Relaxed structures from a DFT study of an adlayer of C6H6 on Mo/Si-terminated tetragonal MoSi2(110)

They can include metastable forms and reference structures, such as a clean host or a free molecule. Learned potentials proposed many of the starting structures, and made any amorphous part.

A slab (C30H30Mo36Si72), relaxed in rev-vdW-DF2 with the first 54 atoms held:
168
Lattice="13.6297 0 0 -6.8034 11.8102 0 0 0 25" pbc="T T F"
Si 3.422 0.648 6
Si 7.966 0.648 6
Si 12.509 0.648 6
Mo 1.138 1.968 6
Mo 5.681 1.968 6
Mo 10.224 1.968 6
Si -1.147 3.289 6
Si 3.396 3.289 6
Si 7.94 3.289 6
Si 1.154 4.585 6
Si 5.698 4.585 6
Si 10.241 4.585 6
Mo -1.13 5.905 6
Mo 3.413 5.905 6
Mo 7.956 5.905 6
Si -3.415 7.226 6
Si 1.129 7.226 6
Si 5.672 7.226 6
Si -1.113 8.521 6
Si 3.43 8.521 6
Si 7.973 8.521 6
Mo -3.398 9.842 6
Mo 1.145 9.842 6
Mo 5.689 9.842 6
Si -5.683 11.162 6
Si -1.139 11.162 6
Si 3.404 11.162 6
Mo 0 0 8.274
Mo 4.543 0 8.274
Mo 9.086 0 8.274
Si 2.259 1.321 8.274
Si 6.802 1.321 8.274
Si 11.345 1.321 8.274
Si 0.017 2.616 8.274
Si 4.56 2.616 8.274
Si 9.103 2.616 8.274
Mo -2.268 3.937 8.274
Mo 2.275 3.937 8.274
Mo 6.819 3.937 8.274
Si -0.009 5.257 8.274
Si 4.534 5.257 8.274
Si 9.077 5.257 8.274
Si -2.251 6.553 8.274
Si 2.292 6.553 8.274
Si 6.835 6.553 8.274
Mo -4.536 7.873 8.274
Mo 0.008 7.873 8.274
Mo 4.551 7.873 8.274
Si -2.277 9.194 8.274
Si 2.266 9.194 8.274
Si 6.809 9.194 8.274
Si -4.519 10.49 8.274
Si 0.024 10.49 8.274
Si 4.568 10.49 8.274
Mo 1.136 1.969 10.511
Mo 5.677 1.96 10.521
Mo 10.224 1.97 10.536
Mo -1.13 5.906 10.536
Mo 3.415 5.913 10.522
Mo 7.956 5.904 10.511
Mo -3.394 9.848 10.522
Mo 1.145 9.843 10.541
Mo 5.682 9.835 10.522
Si 3.419 0.649 10.572
Si 7.965 0.65 10.573
Si 12.51 0.645 10.563
Si -1.146 3.289 10.57
Si 3.394 3.288 10.561
Si 7.936 3.289 10.563
Si 1.156 4.583 10.564
Si 5.699 4.585 10.561
Si 10.24 4.586 10.569
Si -3.417 7.227 10.563
Si 1.129 7.227 10.573
Si 5.673 7.224 10.572
Si -1.114 8.523 10.573
Si 3.43 8.521 10.573
Si 7.973 8.519 10.56
Si -5.684 11.163 10.56
Si -1.142 11.163 10.572
Si 3.405 11.163 10.573
Mo 2.277 3.937 12.712
Mo 6.815 3.935 12.712
Mo 9.092 7.875 12.712
Mo 6.826 11.807 12.712
Mo 4.528 0.006 12.75
Mo 9.088 0.006 12.761
Si 2.225 1.337 12.817
Si 11.345 1.331 12.804
Si 6.774 1.352 12.825
Si 0.049 2.599 12.817
Si 4.577 2.624 12.801
Si 9.111 2.622 12.803
Mo -2.268 3.939 12.759
Si 4.514 5.247 12.802
Si -0.01 5.268 12.805
Si 9.045 5.276 12.814
Si 2.317 6.521 12.822
Si 6.866 6.532 12.82
Si -2.244 6.558 12.803
Mo 0.006 7.874 12.761
Mo 4.562 7.865 12.752
Si -2.32 9.202 12.825
Si 2.263 9.206 12.81
Si 6.807 9.213 12.8
Si -4.52 10.468 12.801
Si 0.034 10.495 12.808
Si 4.607 10.485 12.826
H 9.457 0.655 14.847
H -1.866 4.587 14.855
H 0.332 8.551 14.855
H 4.162 8.068 15.065
H -1.939 11.582 15.1
C 11.29 3.841 15.539
C 2.206 11.718 15.547
C 4.027 0.268 15.639
H 9.418 4.919 15.649
C 5.01 7.605 15.619
C -0.055 7.768 15.552
H 7.126 0.953 15.67
H 5.017 2.189 15.723
H -0.553 2.629 15.679
H 4.079 5.657 15.711
H 1.838 6.733 15.661
H -2.019 8.66 15.693
H 6.155 9.437 15.699
H -3.98 10.286 15.72
H 4.025 10.567 15.69
C 4.141 1.608 16.025
C 10.01 4.088 16.043
C 4.931 6.268 16.022
C 6.097 8.392 16.015
C -3.895 11.333 16.024
C 7.734 0.136 16.07
C -1.563 2.802 16.062
C 0.824 6.809 16.062
C -1.342 7.894 16.082
C 3.014 10.71 16.081
C 1.888 0.127 16.76
C 3.119 2.21 16.76
C 5.957 5.709 16.785
C 7.122 7.83 16.777
H 3.2 3.263 17.042
C 9.492 3.27 17.048
H -5.799 11.359 17.043
C 1.989 1.473 17.122
C 11.547 1.988 17.069
H 5.903 4.658 17.081
C 0.403 5.951 17.078
C -1.76 7.039 17.102
H 7.981 8.44 17.068
C 2.531 9.905 17.112
C 0.447 11.14 17.101
C 7.056 6.487 17.156
H 8.482 3.443 17.427
H 12.14 1.161 17.465
H 1.085 5.189 17.466
H -2.771 7.123 17.505
H 3.156 9.107 17.519
H -0.556 11.308 17.499
C 10.258 2.218 17.557
C -0.89 6.063 17.595
C 1.244 10.115 17.615
H 1.183 1.95 17.683
H 7.867 6.046 17.74
H 9.843 1.564 18.327
H -1.226 5.379 18.377
H 0.858 9.471 18.408

A slab (C30H30Mo36Si72), relaxed in rev-vdW-DF2 with the first 54 atoms held:
168
Lattice="13.6297 0 0 -6.8034 11.8102 0 0 0 25" pbc="T T F"
Si 3.422 0.648 6
Si 7.966 0.648 6
Si 12.509 0.648 6
Mo 1.138 1.968 6
Mo 5.681 1.968 6
Mo 10.224 1.968 6
Si -1.147 3.289 6
Si 3.396 3.289 6
Si 7.94 3.289 6
Si 1.154 4.585 6
Si 5.698 4.585 6
Si 10.241 4.585 6
Mo -1.13 5.905 6
Mo 3.413 5.905 6
Mo 7.956 5.905 6
Si -3.415 7.226 6
Si 1.129 7.226 6
Si 5.672 7.226 6
Si -1.113 8.521 6
Si 3.43 8.521 6
Si 7.973 8.521 6
Mo -3.398 9.842 6
Mo 1.145 9.842 6
Mo 5.689 9.842 6
Si -5.683 11.162 6
Si -1.139 11.162 6
Si 3.404 11.162 6
Mo 0 0 8.274
Mo 4.543 0 8.274
Mo 9.086 0 8.274
Si 2.259 1.321 8.274
Si 6.802 1.321 8.274
Si 11.345 1.321 8.274
Si 0.017 2.616 8.274
Si 4.56 2.616 8.274
Si 9.103 2.616 8.274
Mo -2.268 3.937 8.274
Mo 2.275 3.937 8.274
Mo 6.819 3.937 8.274
Si -0.009 5.257 8.274
Si 4.534 5.257 8.274
Si 9.077 5.257 8.274
Si -2.251 6.553 8.274
Si 2.292 6.553 8.274
Si 6.835 6.553 8.274
Mo -4.536 7.873 8.274
Mo 0.008 7.873 8.274
Mo 4.551 7.873 8.274
Si -2.277 9.194 8.274
Si 2.266 9.194 8.274
Si 6.809 9.194 8.274
Si -4.519 10.49 8.274
Si 0.024 10.49 8.274
Si 4.568 10.49 8.274
Mo 1.137 1.968 10.511
Mo 5.678 1.96 10.521
Mo 10.225 1.969 10.535
Mo -1.129 5.906 10.536
Mo 3.416 5.912 10.522
Mo 7.958 5.904 10.511
Mo -3.392 9.848 10.522
Mo 1.147 9.843 10.541
Mo 5.684 9.835 10.521
Si 3.42 0.648 10.572
Si 7.966 0.649 10.573
Si 12.511 0.645 10.563
Si -1.145 3.289 10.569
Si 3.395 3.287 10.56
Si 7.937 3.288 10.563
Si 1.157 4.583 10.563
Si 5.699 4.584 10.56
Si 10.241 4.586 10.57
Si -3.416 7.226 10.564
Si 1.131 7.226 10.573
Si 5.674 7.223 10.571
Si -1.113 8.523 10.573
Si 3.432 8.52 10.572
Si 7.974 8.519 10.56
Si -5.683 11.163 10.561
Si -1.14 11.162 10.573
Si 3.406 11.163 10.573
Mo 2.278 3.936 12.712
Mo 6.817 3.934 12.712
Mo -4.537 7.875 12.712
Mo 4.564 7.864 12.75
Mo 6.827 11.806 12.712
Mo 4.531 0.006 12.752
Mo 9.091 0.006 12.761
Si 2.226 1.336 12.818
Si 11.347 1.33 12.801
Si 6.778 1.352 12.825
Si 0.05 2.597 12.815
Si 4.578 2.624 12.799
Si 9.113 2.622 12.802
Mo -2.266 3.938 12.758
Si 4.516 5.246 12.802
Si -0.009 5.266 12.803
Si 9.046 5.276 12.816
Si 2.321 6.52 12.823
Si 6.867 6.532 12.816
Si -2.242 6.557 12.805
Mo 0.009 7.872 12.761
Si -2.317 9.2 12.825
Si 2.266 9.205 12.809
Si 6.808 9.212 12.799
Si -4.518 10.467 12.802
Si 0.038 10.493 12.81
Si 4.609 10.482 12.825
H 9.479 0.665 14.849
H -1.887 4.583 14.846
H 0.395 8.515 14.858
H 4.206 8.039 15.096
H -1.898 11.566 15.074
C 11.311 3.818 15.536
C -0.038 7.751 15.549
C 2.244 11.715 15.544
C 4.081 0.266 15.62
C 5.061 7.574 15.636
H 7.147 0.915 15.683
H 5.102 2.17 15.696
H -0.479 2.686 15.657
H 9.396 4.814 15.667
H 4.135 5.623 15.721
H 1.793 6.609 15.661
H -1.948 8.753 15.686
H 6.206 9.406 15.715
H -3.953 10.302 15.714
H 4.083 10.594 15.67
C 4.221 1.603 16.009
C 4.992 6.232 16.024
C 6.154 8.358 16.021
C -3.848 11.347 16.019
C 7.769 0.104 16.072
C -1.491 2.816 16.052
C 10.028 4.013 16.058
C 0.784 6.742 16.059
C -1.319 7.947 16.073
C 3.071 10.715 16.065
C 1.954 0.155 16.769
C 3.218 2.22 16.757
C 6.032 5.665 16.762
C 7.193 7.789 16.758
H 3.319 3.27 17.041
H 5.985 4.611 17.047
H 8.056 8.397 17.04
C 2.081 1.499 17.131
C 11.669 1.986 17.07
C 9.562 3.18 17.076
C 0.31 5.905 17.07
C 7.136 6.441 17.123
C -1.792 7.11 17.084
C 2.603 9.888 17.087
C 0.498 11.088 17.094
H -5.737 11.4 17.062
H 12.303 1.188 17.462
H 8.552 3.314 17.472
H 0.943 5.103 17.456
H -2.8 7.251 17.482
H 3.243 9.096 17.483
H -0.507 11.234 17.497
C 10.379 2.164 17.578
C -0.98 6.085 17.578
C 1.314 10.07 17.595
H 1.29 1.987 17.705
H 7.958 5.994 17.687
H 10.004 1.5 18.359
H -1.358 5.417 18.354
H 0.94 9.41 18.38

A slab (C36H36Mo36Si72), relaxed in rev-vdW-DF2 with the first 54 atoms held:
180
Lattice="13.6297 0 0 -6.8034 11.8102 0 0 0 25" pbc="T T F"
Si 3.422 0.648 6
Si 7.966 0.648 6
Si 12.509 0.648 6
Mo 1.138 1.968 6
Mo 5.681 1.968 6
Mo 10.224 1.968 6
Si -1.147 3.289 6
Si 3.396 3.289 6
Si 7.94 3.289 6
Si 1.154 4.585 6
Si 5.698 4.585 6
Si 10.241 4.585 6
Mo -1.13 5.905 6
Mo 3.413 5.905 6
Mo 7.956 5.905 6
Si -3.415 7.226 6
Si 1.129 7.226 6
Si 5.672 7.226 6
Si -1.113 8.521 6
Si 3.43 8.521 6
Si 7.973 8.521 6
Mo -3.398 9.842 6
Mo 1.145 9.842 6
Mo 5.689 9.842 6
Si -5.683 11.162 6
Si -1.139 11.162 6
Si 3.404 11.162 6
Mo 0 0 8.274
Mo 4.543 0 8.274
Mo 9.086 0 8.274
Si 2.259 1.321 8.274
Si 6.802 1.321 8.274
Si 11.345 1.321 8.274
Si 0.017 2.616 8.274
Si 4.56 2.616 8.274
Si 9.103 2.616 8.274
Mo -2.268 3.937 8.274
Mo 2.275 3.937 8.274
Mo 6.819 3.937 8.274
Si -0.009 5.257 8.274
Si 4.534 5.257 8.274
Si 9.077 5.257 8.274
Si -2.251 6.553 8.274
Si 2.292 6.553 8.274
Si 6.835 6.553 8.274
Mo -4.536 7.873 8.274
Mo 0.008 7.873 8.274
Mo 4.551 7.873 8.274
Si -2.277 9.194 8.274
Si 2.266 9.194 8.274
Si 6.809 9.194 8.274
Si -4.519 10.49 8.274
Si 0.024 10.49 8.274
Si 4.568 10.49 8.274
Mo 1.138 1.968 10.508
Mo 5.683 1.97 10.537
Mo 10.223 1.967 10.537
Mo -1.132 5.904 10.537
Mo 3.414 5.904 10.508
Mo 7.958 5.906 10.536
Mo -3.396 9.843 10.538
Mo 1.144 9.841 10.537
Mo 5.689 9.841 10.508
Si 7.966 0.647 10.57
Si 12.509 0.646 10.562
Si 3.42 0.651 10.567
Si -1.146 3.288 10.566
Si 3.394 3.289 10.561
Si 7.94 3.289 10.569
Si 1.154 4.583 10.562
Si 5.695 4.588 10.568
Si 10.242 4.583 10.569
Si -3.414 7.226 10.57
Si 1.129 7.225 10.566
Si 5.67 7.226 10.561
Si -1.113 8.52 10.571
Si 3.43 8.52 10.563
Si 7.971 8.525 10.567
Si -5.684 11.162 10.562
Si -1.139 11.162 10.57
Si 3.405 11.161 10.567
Mo -0.001 0 12.71
Mo 2.275 3.937 12.709
Mo 4.55 7.873 12.71
Mo 4.536 0.009 12.757
Si 2.222 1.339 12.817
Si 6.788 1.34 12.807
Si 11.347 1.323 12.806
Si 0.05 2.592 12.801
Si 4.565 2.633 12.798
Si 9.126 2.604 12.816
Mo -2.263 3.926 12.756
Mo 6.813 3.946 12.756
Si -0.009 5.259 12.808
Si 4.497 5.277 12.819
Si 9.066 5.276 12.806
Si -2.228 6.538 12.82
Si 2.324 6.529 12.798
Si 6.84 6.568 12.797
Mo 0.013 7.864 12.758
Mo 9.086 7.88 12.755
Si -2.292 9.213 12.811
Si 2.266 9.197 12.809
Si 6.773 9.213 12.818
Si -4.514 10.504 12.802
Si 0.047 10.475 12.819
Si 4.6 10.466 12.801
Mo 2.287 11.802 12.759
H 5.048 0.504 14.771
H 7.329 4.438 14.769
H -4.067 8.378 14.769
H 9.348 0.576 14.88
H -1.972 4.448 14.893
H 0.306 8.401 14.9
H 2.281 7.009 15.546
H 4.537 11.032 15.546
C 4.311 0.199 15.561
H 3.325 2.124 15.557
H -0.011 3.051 15.572
C 11.526 3.6 15.611
C 6.607 4.128 15.57
H 5.603 6.044 15.579
C 0.186 7.545 15.608
C 8.868 8.025 15.577
H 7.765 9.885 15.613
C 2.43 11.521 15.58
H 7.52 2.194 15.836
H 9.881 6.138 15.814
H -1.601 10.068 15.84
H 7.114 0.025 15.867
H 9.416 3.97 15.896
H -1.923 7.903 15.92
C -0.984 2.885 16.044
C 1.313 6.829 16.021
C 3.566 10.828 16.007
C 3.423 1.157 16.057
C 5.719 5.078 16.079
C 7.942 8.925 16.108
C 6.798 2.912 16.232
C 10.289 3.411 16.236
C 9.133 6.817 16.228
C -1.044 7.342 16.243
C -2.322 10.791 16.225
C 1.196 11.29 16.199
C 1.198 5.884 17.042
C 3.458 9.877 17.022
C -1.112 1.959 17.08
C 2.688 0.881 17.209
C 5.006 4.797 17.245
C 1.098 10.366 17.238
C 10.172 2.51 17.294
H 2.071 5.297 17.337
C -1.147 6.423 17.287
C 7.271 8.605 17.288
H 4.338 9.308 17.328
H -0.246 1.373 17.394
C 6.083 2.633 17.395
C 8.46 6.499 17.406
C -3.06 10.518 17.375
H 2.005 1.636 17.606
C 2.228 9.651 17.643
C 11.286 1.778 17.712
H 4.324 5.547 17.653
C -0.028 5.686 17.68
H 6.561 9.317 17.716
H 0.135 10.187 17.719
H 9.205 2.364 17.78
H -2.108 6.266 17.782
H 6.219 1.675 17.904
C 5.184 3.576 17.901
H 8.655 5.548 17.908
C 7.528 7.395 17.937
H -2.941 9.559 17.886
C -3.96 11.468 17.866
H 2.144 8.906 18.437
H 11.187 1.052 18.522
H -0.117 4.946 18.478
H 4.622 3.357 18.811
H -4.54 11.252 18.766
H 7 7.146 18.86

A slab (C36H36Mo36Si72), relaxed in rev-vdW-DF2 with the first 54 atoms held:
180
Lattice="13.6297 0 0 -6.8034 11.8102 0 0 0 25" pbc="T T F"
Si 3.422 0.648 6
Si 7.966 0.648 6
Si 12.509 0.648 6
Mo 1.138 1.968 6
Mo 5.681 1.968 6
Mo 10.224 1.968 6
Si -1.147 3.289 6
Si 3.396 3.289 6
Si 7.94 3.289 6
Si 1.154 4.585 6
Si 5.698 4.585 6
Si 10.241 4.585 6
Mo -1.13 5.905 6
Mo 3.413 5.905 6
Mo 7.956 5.905 6
Si -3.415 7.226 6
Si 1.129 7.226 6
Si 5.672 7.226 6
Si -1.113 8.521 6
Si 3.43 8.521 6
Si 7.973 8.521 6
Mo -3.398 9.842 6
Mo 1.145 9.842 6
Mo 5.689 9.842 6
Si -5.683 11.162 6
Si -1.139 11.162 6
Si 3.404 11.162 6
Mo 0 0 8.274
Mo 4.543 0 8.274
Mo 9.086 0 8.274
Si 2.259 1.321 8.274
Si 6.802 1.321 8.274
Si 11.345 1.321 8.274
Si 0.017 2.616 8.274
Si 4.56 2.616 8.274
Si 9.103 2.616 8.274
Mo -2.268 3.937 8.274
Mo 2.275 3.937 8.274
Mo 6.819 3.937 8.274
Si -0.009 5.257 8.274
Si 4.534 5.257 8.274
Si 9.077 5.257 8.274
Si -2.251 6.553 8.274
Si 2.292 6.553 8.274
Si 6.835 6.553 8.274
Mo -4.536 7.873 8.274
Mo 0.008 7.873 8.274
Mo 4.551 7.873 8.274
Si -2.277 9.194 8.274
Si 2.266 9.194 8.274
Si 6.809 9.194 8.274
Si -4.519 10.49 8.274
Si 0.024 10.49 8.274
Si 4.568 10.49 8.274
Mo 1.139 1.969 10.508
Mo 5.684 1.971 10.537
Mo 10.224 1.969 10.537
Mo -1.131 5.906 10.537
Mo 3.414 5.905 10.508
Mo 7.959 5.908 10.537
Mo -3.395 9.845 10.537
Mo 1.145 9.842 10.537
Mo 5.689 9.842 10.509
Si 7.967 0.648 10.569
Si 12.509 0.647 10.563
Si 3.421 0.653 10.567
Si -1.145 3.289 10.567
Si 3.395 3.29 10.562
Si 7.941 3.29 10.569
Si 1.155 4.584 10.562
Si 5.696 4.59 10.567
Si 10.242 4.585 10.57
Si -3.414 7.227 10.569
Si 1.13 7.226 10.566
Si 5.67 7.227 10.562
Si -1.112 8.521 10.57
Si 3.43 8.521 10.562
Si 7.971 8.526 10.567
Si -5.684 11.164 10.562
Si -1.138 11.164 10.569
Si 3.406 11.163 10.567
Mo 0 0.002 12.71
Mo 2.275 3.938 12.71
Mo 4.551 7.875 12.71
Mo 4.537 0.01 12.756
Si 2.223 1.341 12.819
Si 6.79 1.343 12.807
Si 11.347 1.326 12.808
Si 0.05 2.594 12.8
Si 4.566 2.635 12.798
Si 9.127 2.605 12.818
Mo -2.262 3.93 12.758
Mo 6.813 3.947 12.756
Si -0.006 5.263 12.807
Si 4.498 5.278 12.819
Si 9.065 5.28 12.807
Si -2.227 6.543 12.817
Si 2.326 6.531 12.8
Si 6.842 6.571 12.798
Mo -4.542 7.884 12.756
Mo 0.014 7.867 12.758
Si -2.289 9.216 12.808
Si 2.269 9.2 12.807
Si 6.774 9.215 12.819
Si -4.513 10.508 12.798
Si 0.048 10.48 12.816
Si 4.601 10.468 12.801
Mo 2.288 11.803 12.757
H 5.053 0.506 14.769
H 7.329 4.447 14.766
H -4.03 8.387 14.766
H 9.365 0.557 14.88
H -1.986 4.521 14.875
H 0.293 8.45 14.88
H 0.017 3.181 15.541
H 2.297 7.11 15.544
C 4.334 0.2 15.574
H 3.333 2.118 15.581
C -2.092 3.662 15.584
C 6.613 4.138 15.573
H 5.602 6.05 15.58
C 0.189 7.595 15.595
C 8.887 8.067 15.572
H 7.852 9.966 15.582
H 4.55 11.013 15.562
C 2.446 11.518 15.599
H 7.534 2.209 15.841
H 9.833 6.149 15.837
H -1.56 10.076 15.842
H 7.133 0.039 15.886
H 9.419 3.971 15.88
H -1.929 7.907 15.897
C -0.949 2.978 16.01
C 1.332 6.911 16.018
C 3.581 10.828 16.034
C 3.45 1.153 16.083
C 5.726 5.088 16.085
C 7.988 9.004 16.085
C 6.814 2.926 16.239
C 10.309 3.433 16.212
C 9.105 6.857 16.236
C -1.038 7.37 16.228
C -2.278 10.796 16.238
C 1.214 11.308 16.226
C -1.048 2.037 17.035
C 1.236 5.975 17.049
C 3.472 9.903 17.073
C 2.741 0.878 17.253
H -0.164 1.473 17.34
C 10.221 2.518 17.26
C 5.024 4.81 17.258
C -1.123 6.46 17.281
C 7.292 8.717 17.259
C 1.116 10.408 17.287
C 6.109 2.65 17.409
H 2.12 5.412 17.353
C 8.405 6.571 17.407
H 4.351 9.336 17.388
C -2.99 10.522 17.404
H 2.063 1.629 17.662
C 11.357 1.812 17.665
H 9.261 2.339 17.748
H 4.343 5.559 17.669
C 0.013 5.755 17.686
H 6.601 9.457 17.671
C 2.244 9.699 17.705
H -2.081 6.285 17.774
H 0.153 10.245 17.775
H 6.252 1.695 17.921
C 5.211 3.594 17.918
H 8.56 5.618 17.918
C 7.496 7.503 17.918
H -2.855 9.565 17.915
C -3.885 11.469 17.911
H 11.28 1.075 18.467
H -0.061 5.022 18.491
H 2.16 8.974 18.517
H 4.657 3.376 18.833
H 6.947 7.278 18.835
H -4.445 11.253 18.823

A slab (C36H36Mo36Si72), relaxed in rev-vdW-DF2 with the first 54 atoms held:
180
Lattice="13.6297 0 0 -6.8034 11.8102 0 0 0 25" pbc="T T F"
Si 3.422 0.648 6
Si 7.966 0.648 6
Si 12.509 0.648 6
Mo 1.138 1.968 6
Mo 5.681 1.968 6
Mo 10.224 1.968 6
Si -1.147 3.289 6
Si 3.396 3.289 6
Si 7.94 3.289 6
Si 1.154 4.585 6
Si 5.698 4.585 6
Si 10.241 4.585 6
Mo -1.13 5.905 6
Mo 3.413 5.905 6
Mo 7.956 5.905 6
Si -3.415 7.226 6
Si 1.129 7.226 6
Si 5.672 7.226 6
Si -1.113 8.521 6
Si 3.43 8.521 6
Si 7.973 8.521 6
Mo -3.398 9.842 6
Mo 1.145 9.842 6
Mo 5.689 9.842 6
Si -5.683 11.162 6
Si -1.139 11.162 6
Si 3.404 11.162 6
Mo 0 0 8.274
Mo 4.543 0 8.274
Mo 9.086 0 8.274
Si 2.259 1.321 8.274
Si 6.802 1.321 8.274
Si 11.345 1.321 8.274
Si 0.017 2.616 8.274
Si 4.56 2.616 8.274
Si 9.103 2.616 8.274
Mo -2.268 3.937 8.274
Mo 2.275 3.937 8.274
Mo 6.819 3.937 8.274
Si -0.009 5.257 8.274
Si 4.534 5.257 8.274
Si 9.077 5.257 8.274
Si -2.251 6.553 8.274
Si 2.292 6.553 8.274
Si 6.835 6.553 8.274
Mo -4.536 7.873 8.274
Mo 0.008 7.873 8.274
Mo 4.551 7.873 8.274
Si -2.277 9.194 8.274
Si 2.266 9.194 8.274
Si 6.809 9.194 8.274
Si -4.519 10.49 8.274
Si 0.024 10.49 8.274
Si 4.568 10.49 8.274
Mo 1.138 1.968 10.508
Mo 5.683 1.969 10.537
Mo 10.223 1.967 10.537
Mo -1.131 5.904 10.537
Mo 3.413 5.904 10.509
Mo 7.958 5.906 10.537
Mo -3.396 9.843 10.536
Mo 1.144 9.841 10.537
Mo 5.689 9.841 10.508
Si 7.966 0.646 10.57
Si 12.509 0.646 10.562
Si 3.42 0.651 10.567
Si -1.146 3.288 10.566
Si 3.395 3.289 10.562
Si 7.94 3.289 10.569
Si 1.155 4.583 10.563
Si 5.696 4.588 10.567
Si 10.242 4.583 10.57
Si -3.414 7.225 10.569
Si 1.13 7.224 10.567
Si 5.67 7.226 10.562
Si -1.113 8.52 10.569
Si 3.43 8.519 10.563
Si 7.971 8.525 10.567
Si -5.684 11.163 10.561
Si -1.139 11.162 10.569
Si 3.405 11.161 10.566
Mo -0.001 -0.001 12.709
Mo 2.275 3.936 12.71
Mo 4.55 7.873 12.71
Mo 4.536 0.007 12.755
Si 2.222 1.339 12.819
Si 6.789 1.339 12.807
Si 11.346 1.323 12.807
Si 0.049 2.592 12.8
Si 4.565 2.631 12.798
Si 9.126 2.602 12.818
Mo -2.263 3.927 12.758
Mo 6.811 3.943 12.755
Si -0.009 5.259 12.808
Si 4.497 5.276 12.818
Si 9.063 5.276 12.809
Si -2.229 6.538 12.817
Si 2.325 6.529 12.802
Si 6.84 6.568 12.8
Mo 0.011 7.864 12.758
Mo 9.087 7.882 12.756
Si -2.29 9.213 12.806
Si 2.267 9.196 12.808
Si 6.773 9.213 12.819
Si -4.513 10.505 12.795
Si 0.047 10.476 12.818
Si 4.6 10.465 12.799
Mo 2.289 11.801 12.758
H 5.039 0.508 14.766
H 7.299 4.438 14.77
H -4.024 8.364 14.765
H 9.374 0.548 14.889
H -1.992 4.475 14.886
H 0.267 8.424 14.881
H -5.708 10.026 15.544
H 4.565 10.997 15.537
C 4.329 0.18 15.57
H 3.281 2.071 15.584
H -0.014 3.1 15.554
C 11.517 3.62 15.598
C 6.588 4.104 15.571
H 5.534 5.991 15.594
H 2.247 7.058 15.56
C 0.144 7.564 15.587
C 8.866 8.081 15.56
C 2.461 11.498 15.594
H 7.55 2.192 15.821
H -1.518 10.076 15.829
H 7.15 0.013 15.902
H 9.403 3.966 15.893
H 9.719 6.123 15.852
H -1.975 7.896 15.865
C -0.983 2.917 16.025
C 1.274 6.866 16.021
C 3.598 10.801 16.01
C 3.423 1.109 16.085
C 5.679 5.028 16.09
C 8.003 9.061 16.053
C 6.815 2.89 16.225
C 10.284 3.415 16.227
C 9.016 6.865 16.233
C -1.093 7.348 16.203
C -2.25 10.779 16.231
C 1.233 11.276 16.226
C 1.157 5.927 17.046
C 3.496 9.853 17.029
C -1.097 1.984 17.056
C 7.27 8.812 17.213
C 2.728 0.815 17.259
C 10.181 2.507 17.28
C 4.983 4.725 17.261
C -1.2 6.434 17.251
H 4.377 9.28 17.326
C 1.142 10.355 17.27
H -0.222 1.408 17.365
C 6.117 2.589 17.394
H 2.032 5.354 17.359
C 8.28 6.618 17.392
C -2.948 10.487 17.402
H 6.608 9.586 17.608
H 2.033 1.55 17.672
C 11.304 1.784 17.689
H 4.284 5.454 17.677
C -0.076 5.716 17.667
H -2.167 6.266 17.731
C 2.272 9.636 17.665
H 9.219 2.349 17.771
H 0.183 10.183 17.762
H 6.281 1.633 17.899
C 5.199 3.508 17.912
H 8.382 5.661 17.911
C 7.404 7.592 17.88
H -2.786 9.533 17.911
C -3.861 11.412 17.916
H 11.215 1.053 18.496
H -0.168 4.98 18.468
H 2.193 8.895 18.463
H 4.652 3.272 18.827
H 6.827 7.398 18.787
H -4.408 11.182 18.833
